Relaxed structures from a DFT study of a regular O atom near the interface of amorphous Al2O3 on amorphous InGa3Zn2O8

They can include metastable forms and reference structures, such as a clean host or a free molecule. Learned potentials proposed many of the starting structures, and made any amorphous part.

A reaction's end (Al52Ga30HIn10O158Zn20, charge +1), relaxed in HSE06:
271
Lattice="11 0 0 0 11 0 0 0 25.3497" pbc="T T T"
Ga 8.364 3.945 0.224
O 7.843 9.358 0.229
O 0.261 9.898 0.275
In 2.535 3.906 0.385
Zn 7.486 0.297 0.703
Zn 3.58 0.679 0.672
O 5.604 7.198 0.723
Ga 9.563 9.09 0.926
Ga 5.536 5.252 0.962
Ga 3.429 7.34 1
O 3.676 5.47 1.134
O 5.779 3.198 1.207
O 8.918 5.502 1.169
In 10.953 6.193 1.235
O 1.498 7.713 1.185
O 8.981 2.875 1.605
Zn 10.931 2.892 1.639
O 0.325 1.002 1.716
O 2.96 2.317 1.664
O 3.273 10.126 1.759
Zn 1.43 9.692 1.878
O 6.244 0.372 2.216
O 8.939 10.539 2.153
O 9.851 7.809 2.339
O 0.702 4.498 2.363
Ga 6.028 2.123 2.632
O 5.954 5.534 2.817
Zn 8.277 6.45 2.777
O 3.899 7.829 2.784
Ga 10.266 0.395 3.096
O 7.206 8.01 3.183
Zn 8.664 3.724 3.26
Ga 2.807 2.046 3.444
Ga 5.569 7.299 3.38
Ga 3.82 9.89 3.48
In 7.225 10.022 3.488
O 0.354 9.861 3.573
O 7.269 2.49 3.944
O 4.63 2.575 3.875
Zn 4.722 4.601 3.913
O 0.913 6.738 3.947
Ga 10.7 8.112 3.964
O 2.867 0.393 4.133
Ga 1.226 4.825 4.095
O 9.988 1.798 4.295
O 8.67 5.271 4.324
Zn 2.767 7.159 4.343
O 5.363 9.79 4.465
O 1.733 2.955 4.584
O 3.06 5.214 4.698
O 8.521 10.684 4.986
O 2.873 8.959 5.054
Zn 1.551 10.45 5.092
Ga 8.275 1.539 5.198
O 5.028 7.257 5.196
Ga 5.416 2.492 5.591
O 5.86 4.289 5.66
O 10.069 8.084 5.672
O 0.483 4.657 5.84
Zn 10.728 2.829 5.856
Ga 4.497 8.887 6.038
O 6.599 1.218 6.145
In 7.782 4.975 6.209
Zn 4.77 5.881 6.449
O 8.747 2.86 6.497
In 2.408 3.87 6.539
Zn 10.702 6.303 6.541
In 9.008 9.581 6.702
O 0.521 10.4 6.656
O 3.999 2.442 6.786
O 4.42 10.482 7.092
O 6.994 9.213 7.261
Ga 6.209 10.853 7.344
O 1.287 7.065 7.402
O 0.967 2.429 7.491
O 9.142 5.764 7.478
Ga 0.776 8.761 7.535
O 6.283 6.066 7.684
O 3.578 5.117 7.766
Zn 1.504 0.541 7.914
O 4.14 8.088 7.868
O 8.816 0.267 8.095
In 7.99 2.204 8.437
O 10.096 8.858 8.414
Ga 4.399 1.898 8.489
O 6.088 1.146 8.726
Zn 2.779 6.726 8.676
In 6.121 7.869 8.834
O 1.909 9.557 8.76
Ga 3.773 9.829 8.812
Ga 5.456 4.864 8.937
O 7.121 3.988 9.013
O 3.122 0.77 9.124
Ga 0.368 2.704 9.235
Zn 8.805 5.031 9.2
O 9.635 3.156 9.546
O 4.503 3.338 9.635
O 0.216 0.836 9.774
Ga 9.512 7.918 9.847
O 5.367 9.676 9.77
Ga 9.513 10.98 9.787
O 1.561 3.98 9.854
O 4.911 6.295 10.023
O 7.76 7.587 10.055
O 9.934 6.216 10.389
Zn 1.119 10.187 10.436
H 2.649 1.298 10.549
Zn 6.271 0.209 10.587
O 8.17 0.958 10.626
O 1.957 6.875 10.598
Ga 3.111 3.54 10.782
O 10.132 9.5 10.945
In 0.608 5.364 11.21
O 2.764 9.701 11.253
O 2.509 1.832 11.399
In 9.155 2.555 11.704
Zn 7.991 6.341 11.717
Ga 4.627 6.329 11.833
Ga 2.239 8.101 11.953
O 5.276 0.947 12.096
O 0.014 3.464 12.078
O 8.244 4.438 12.128
O 3.627 4.702 12.08
Zn 3.666 10.982 12.427
O 6.237 6.861 12.471
Ga 1.072 1.517 12.733
O 10.316 0.985 12.782
O 8.606 7.897 12.923
Ga 9.97 9.122 12.868
O 3.629 7.453 12.967
O 0.697 8.288 13.056
O 0.601 5.626 13.29
O 2.002 0.05 13.443
Ga 6.202 1.797 13.411
O 8.054 2.045 13.597
Ga 6.854 8.235 13.576
O 6.042 3.619 13.65
Zn 4.177 4.085 13.793
Al 7.86 4.074 13.816
O 6.633 10.023 13.797
Al 0.196 4.019 13.883
O 1.452 2.745 13.982
Al 0.711 7.011 14.324
O 9.775 10.012 14.461
Ga 9.472 0.913 14.579
O 9.554 3.956 14.586
O 7.557 5.59 14.79
Al 3.813 7.481 14.844
O 4.271 5.681 15.013
O 5.572 1.338 15.135
O 5.831 7.6 15.097
O 3.433 9.295 15.057
Al 2.062 10.46 15.097
O 2.157 6.768 15.224
Al 6.532 10.822 15.334
O 10.371 7.256 15.394
O 3.367 3.404 15.509
Al 5.942 5.776 15.621
O 10.609 1.889 15.84
Al 1.557 2.486 15.781
O 0.897 4.274 15.769
Al 2.6 5.104 15.839
Al 8.796 6.483 15.783
O 8.121 0.352 15.924
O 2.367 0.928 16.015
Al 10.015 8.987 15.983
O 0.76 9.634 16.016
O 8.314 8.22 16.076
Al 4.869 2.675 16.177
Al 9.859 3.519 16.372
O 5.899 4.109 16.473
O 5.796 9.783 16.522
Al 6.656 8.206 16.745
Al 4.128 9.35 16.712
O 9.073 5.143 16.934
O 8.184 2.842 16.969
O 4.097 7.628 16.964
O 6.793 6.362 17.163
Al 7.407 4.392 17.372
Al 8.069 1.183 17.49
O 2.659 5.284 17.582
O 2.99 10.187 17.634
O 4.423 1.932 17.666
O 1.665 2.562 17.731
Al 1.246 9.62 17.747
Al 2.799 1.014 17.901
Al 2.95 6.957 18.128
O 10.291 9.119 18.063
O 10.455 3.46 18.169
O 1.499 7.95 18.213
O 6.644 0.596 18.339
Al 1.309 4.317 18.354
O 9.49 0.811 18.469
Al 0.052 1.793 18.513
O 6.944 8.515 18.472
O 1.02 0.208 18.559
O 0.242 5.717 18.589
Al 9.581 5.052 18.939
Al 7.361 6.816 18.937
Al 10.866 7.426 18.937
O 9.111 6.858 19.043
O 7.619 4.775 19.084
Al 5.247 1.538 19.218
Al 9.576 10.244 19.327
Al 6.482 10.039 19.404
O 4.818 9.346 19.634
O 3.506 0.925 19.66
O 3.568 6.779 19.75
O 6.068 2.9 20.136
O 2 4.232 20.066
O 6.066 6.427 20.088
O 0.6 1.897 20.223
O 8.084 10.082 20.211
Al 1.104 0.148 20.461
Al 6.242 4.689 20.532
O 5.82 0.451 20.628
Al 5.01 7.826 20.621
O 2.209 9.736 20.585
O 9.881 4.702 20.667
O 0.285 7.499 20.658
O 10.56 10.316 20.75
Al 3.885 10.463 20.669
Al 3.046 5.492 20.814
Al 1.405 3.027 21.245
O 4.468 4.595 21.393
Al 6.674 1.808 21.488
Al 0.136 5.832 21.52
Al 1.823 8.148 21.523
O 6.359 8.605 21.562
O 1.893 6.247 21.906
O 3.689 8.181 21.869
Al 7.714 9.581 21.877
O 8.347 2.348 21.983
O 7.278 4.876 22.035
Al 8.966 4.217 22.143
O 1.104 0.404 22.256
O 2.778 2.443 22.255
O 0.501 3.979 22.386
O 4.008 10.928 22.476
Al 10.726 10.178 22.573
Al 4.228 3.376 22.655
O 9.197 9.062 22.707
O 7.202 0.102 22.842
O 5.713 2.438 22.848
O 9.877 6.042 22.755
Al 2.572 0.814 23.035
O 0.908 8.825 23.03
Al 6.655 5.768 23.443
O 5.091 6.406 23.436
Al 8.528 1.359 23.469
Al 9.331 7.479 23.537
Al 4.283 7.915 23.481
Al 5.468 10.814 23.514
O 10.037 0.479 23.858
O 9.322 3.791 23.948
O 7.66 7.116 24.025
Al 0.088 3.974 24.06
O 5.462 9.148 24.121
O 4.116 3.482 24.413
O 2.958 8.027 24.643
O 2.15 0.545 24.687
Al 5.769 2.593 24.773
O 6.692 4.594 24.837
Al 1.121 8.392 24.778
O 5.18 0.857 24.911
O 7.583 1.905 24.873
O 0.961 5.153 25.018
O 10.333 7.706 24.989
Al 6.641 8.187 25.044
O 0.568 2.599 25.056
Al 0.437 0.755 25.204

A reaction's end (Al52Ga30HIn10O158Zn20, charge +1), relaxed in HSE06:
271
Lattice="11 0 0 0 11 0 0 0 25.3497" pbc="T T T"
Ga 8.358 3.929 0.227
O 7.84 9.352 0.229
O 0.258 9.893 0.275
In 2.531 3.9 0.387
Zn 7.478 0.29 0.695
Zn 3.58 0.674 0.668
O 5.604 7.196 0.737
Ga 9.56 9.083 0.924
Ga 5.534 5.25 0.959
Ga 3.423 7.333 1.004
O 3.674 5.465 1.139
O 5.779 3.193 1.206
O 8.912 5.486 1.173
In 10.945 6.184 1.229
O 1.492 7.706 1.187
O 8.969 2.861 1.616
Zn 10.921 2.886 1.643
O 0.322 0.996 1.719
O 2.957 2.31 1.665
O 3.267 10.127 1.765
Zn 1.426 9.682 1.876
O 6.239 0.361 2.213
O 8.934 10.53 2.151
O 9.843 7.795 2.335
O 0.696 4.492 2.365
Ga 6.022 2.111 2.625
O 5.952 5.525 2.817
Zn 8.271 6.436 2.781
O 3.894 7.829 2.789
Ga 10.259 0.386 3.094
O 7.202 7.999 3.194
Zn 8.65 3.708 3.269
Ga 2.799 2.036 3.443
Ga 5.565 7.289 3.377
Ga 3.815 9.887 3.484
In 7.221 10.012 3.485
O 0.343 9.844 3.565
O 4.623 2.566 3.867
Zn 4.716 4.591 3.905
O 7.248 2.471 3.961
O 0.916 6.734 3.952
Ga 10.689 8.095 3.96
O 2.856 0.386 4.143
Ga 1.224 4.823 4.094
O 9.983 1.788 4.295
O 8.667 5.255 4.328
Zn 2.769 7.155 4.352
O 5.357 9.796 4.472
O 1.729 2.947 4.585
O 3.06 5.205 4.696
O 8.521 10.67 4.979
O 2.869 8.955 5.069
Zn 1.534 10.43 5.081
Ga 8.277 1.52 5.205
O 5.021 7.254 5.198
Ga 5.448 2.485 5.564
O 5.868 4.288 5.653
O 10.04 8.042 5.66
O 0.49 4.654 5.845
Zn 10.721 2.838 5.852
Ga 4.503 8.889 6.035
O 6.603 1.2 6.155
In 7.785 4.972 6.219
Zn 4.778 5.87 6.449
O 8.752 2.848 6.497
In 2.417 3.855 6.529
Zn 10.704 6.296 6.548
O 0.443 10.351 6.608
In 9.02 9.565 6.692
O 4.026 2.436 6.77
O 4.42 10.47 7.122
O 6.997 9.199 7.256
O 1.292 7.058 7.425
Ga 6.217 10.841 7.363
O 0.972 2.421 7.496
O 9.15 5.747 7.49
Ga 0.779 8.749 7.539
O 6.286 6.058 7.688
O 3.586 5.096 7.759
Zn 1.366 0.524 7.879
O 4.135 8.06 7.874
O 8.807 0.25 8.087
In 8.014 2.201 8.445
O 10.105 8.851 8.421
Ga 4.479 1.976 8.468
O 6.108 1.148 8.733
Zn 2.784 6.675 8.695
O 1.909 9.667 8.696
In 6.146 7.856 8.835
Ga 3.785 9.744 8.806
O 7.127 3.982 9.011
Ga 5.465 4.868 8.962
O 3.163 0.838 9.098
Zn 8.82 5.026 9.22
Ga 0.391 2.719 9.259
O 9.649 3.152 9.549
O 0.214 0.826 9.721
O 4.506 3.352 9.667
O 5.385 9.676 9.753
Ga 9.508 10.969 9.779
O 1.592 3.981 9.862
Ga 9.534 7.907 9.858
H 2.871 1.104 10.018
O 4.92 6.306 10.026
O 7.78 7.577 10.057
O 9.964 6.211 10.391
Zn 1.111 10.209 10.45
Zn 6.285 0.205 10.6
O 8.182 0.958 10.619
O 1.97 6.908 10.59
Ga 3.099 3.443 10.85
O 10.146 9.505 10.943
In 0.65 5.376 11.216
O 2.784 9.715 11.185
O 2.496 1.784 11.417
In 9.165 2.561 11.713
Zn 7.994 6.343 11.729
Ga 4.624 6.321 11.839
Ga 2.263 8.137 11.95
O 5.293 0.984 12.07
O 0.015 3.494 12.073
O 8.241 4.442 12.125
O 3.624 4.699 12.079
Zn 3.584 0.147 12.317
O 6.236 6.87 12.466
Ga 1.101 1.551 12.708
O 10.33 1.014 12.779
O 8.61 7.907 12.915
Ga 9.98 9.127 12.872
O 3.629 7.458 12.965
O 0.712 8.298 13.047
O 0.619 5.637 13.296
O 1.978 0.035 13.427
Ga 6.203 1.812 13.405
O 8.057 2.058 13.595
Ga 6.854 8.247 13.569
O 6.042 3.634 13.656
Zn 4.173 4.095 13.796
Al 7.862 4.08 13.817
O 6.655 10.035 13.788
Al 0.195 4.032 13.88
O 1.431 2.755 14.002
Al 0.725 7.026 14.323
O 9.784 10.023 14.457
Ga 9.487 0.926 14.574
O 9.557 3.965 14.587
O 7.563 5.6 14.787
Al 3.816 7.489 14.845
O 4.274 5.69 15.015
O 5.578 1.348 15.129
O 5.835 7.609 15.092
O 3.43 9.293 15.064
Al 2.066 10.465 15.08
O 2.162 6.776 15.234
Al 6.54 10.833 15.325
O 10.375 7.269 15.383
O 3.367 3.413 15.51
Al 5.947 5.784 15.617
Al 1.549 2.487 15.787
O 0.893 4.282 15.794
Al 2.601 5.11 15.845
Al 8.802 6.493 15.779
O 8.128 0.363 15.918
O 10.609 1.893 15.856
O 2.369 0.93 16.01
Al 10.021 8.997 15.98
O 0.766 9.64 16.013
O 8.319 8.229 16.075
Al 4.873 2.684 16.173
Al 9.871 3.532 16.375
O 5.903 4.118 16.472
O 5.8 9.795 16.513
Al 6.658 8.215 16.738
Al 4.132 9.359 16.709
O 9.079 5.155 16.934
O 8.191 2.853 16.97
O 4.111 7.638 16.972
O 6.799 6.371 17.16
Al 7.412 4.402 17.369
Al 8.076 1.193 17.484
O 2.666 5.292 17.588
O 3 10.194 17.642
O 4.427 1.94 17.662
O 1.668 2.563 17.734
Al 1.255 9.627 17.742
Al 2.804 1.019 17.897
Al 2.958 6.966 18.129
O 10.294 9.124 18.062
O 10.459 3.467 18.175
O 1.505 7.958 18.213
O 6.649 0.606 18.335
Al 1.308 4.323 18.348
O 9.49 0.814 18.472
Al 0.054 1.797 18.512
O 6.946 8.526 18.466
O 1.022 0.21 18.56
O 0.244 5.725 18.59
Al 9.584 5.061 18.939
Al 7.363 6.826 18.932
Al 10.87 7.435 18.935
O 9.113 6.867 19.045
O 7.62 4.784 19.082
Al 5.25 1.548 19.214
Al 9.574 10.245 19.326
Al 6.487 10.053 19.392
O 4.829 9.353 19.647
O 3.513 0.935 19.658
O 3.57 6.787 19.754
O 6.068 2.912 20.134
O 1.998 4.235 20.065
O 6.07 6.437 20.087
O 0.599 1.896 20.224
O 8.081 10.076 20.213
Al 1.101 0.148 20.46
Al 6.247 4.699 20.528
O 5.828 0.462 20.626
Al 5.013 7.832 20.629
O 2.215 9.742 20.589
O 9.881 4.708 20.666
O 0.288 7.506 20.657
O 10.558 10.315 20.75
Al 3.888 10.474 20.666
Al 3.044 5.496 20.812
Al 1.403 3.03 21.243
O 4.469 4.603 21.395
Al 6.674 1.821 21.485
Al 0.134 5.838 21.515
Al 1.825 8.15 21.523
O 6.356 8.596 21.59
O 1.89 6.246 21.907
O 3.688 8.178 21.876
Al 7.712 9.578 21.879
O 8.347 2.35 21.985
O 7.28 4.879 22.035
Al 8.971 4.222 22.145
O 1.102 0.403 22.257
O 2.776 2.446 22.255
O 0.493 3.974 22.387
O 4.01 10.931 22.475
Al 10.726 10.176 22.572
Al 4.226 3.381 22.654
O 9.196 9.06 22.708
O 7.203 0.098 22.849
O 5.713 2.444 22.847
O 9.876 6.042 22.754
Al 2.571 0.815 23.033
O 0.908 8.824 23.031
Al 6.654 5.765 23.444
Al 8.526 1.355 23.467
O 5.09 6.404 23.457
Al 9.327 7.477 23.536
Al 4.281 7.914 23.486
Al 5.468 10.809 23.513
O 10.035 0.477 23.86
O 9.32 3.793 23.952
O 7.659 7.11 24.032
Al 0.086 3.969 24.061
O 5.453 9.147 24.134
O 4.112 3.48 24.414
O 2.954 8.023 24.649
O 2.148 0.545 24.686
Al 5.767 2.593 24.769
O 6.688 4.588 24.838
Al 1.118 8.387 24.777
O 5.182 0.855 24.91
O 7.584 1.906 24.873
O 0.961 5.149 25.018
O 10.33 7.701 24.988
Al 6.635 8.181 25.046
O 0.562 2.596 25.062
Al 0.434 0.751 25.204
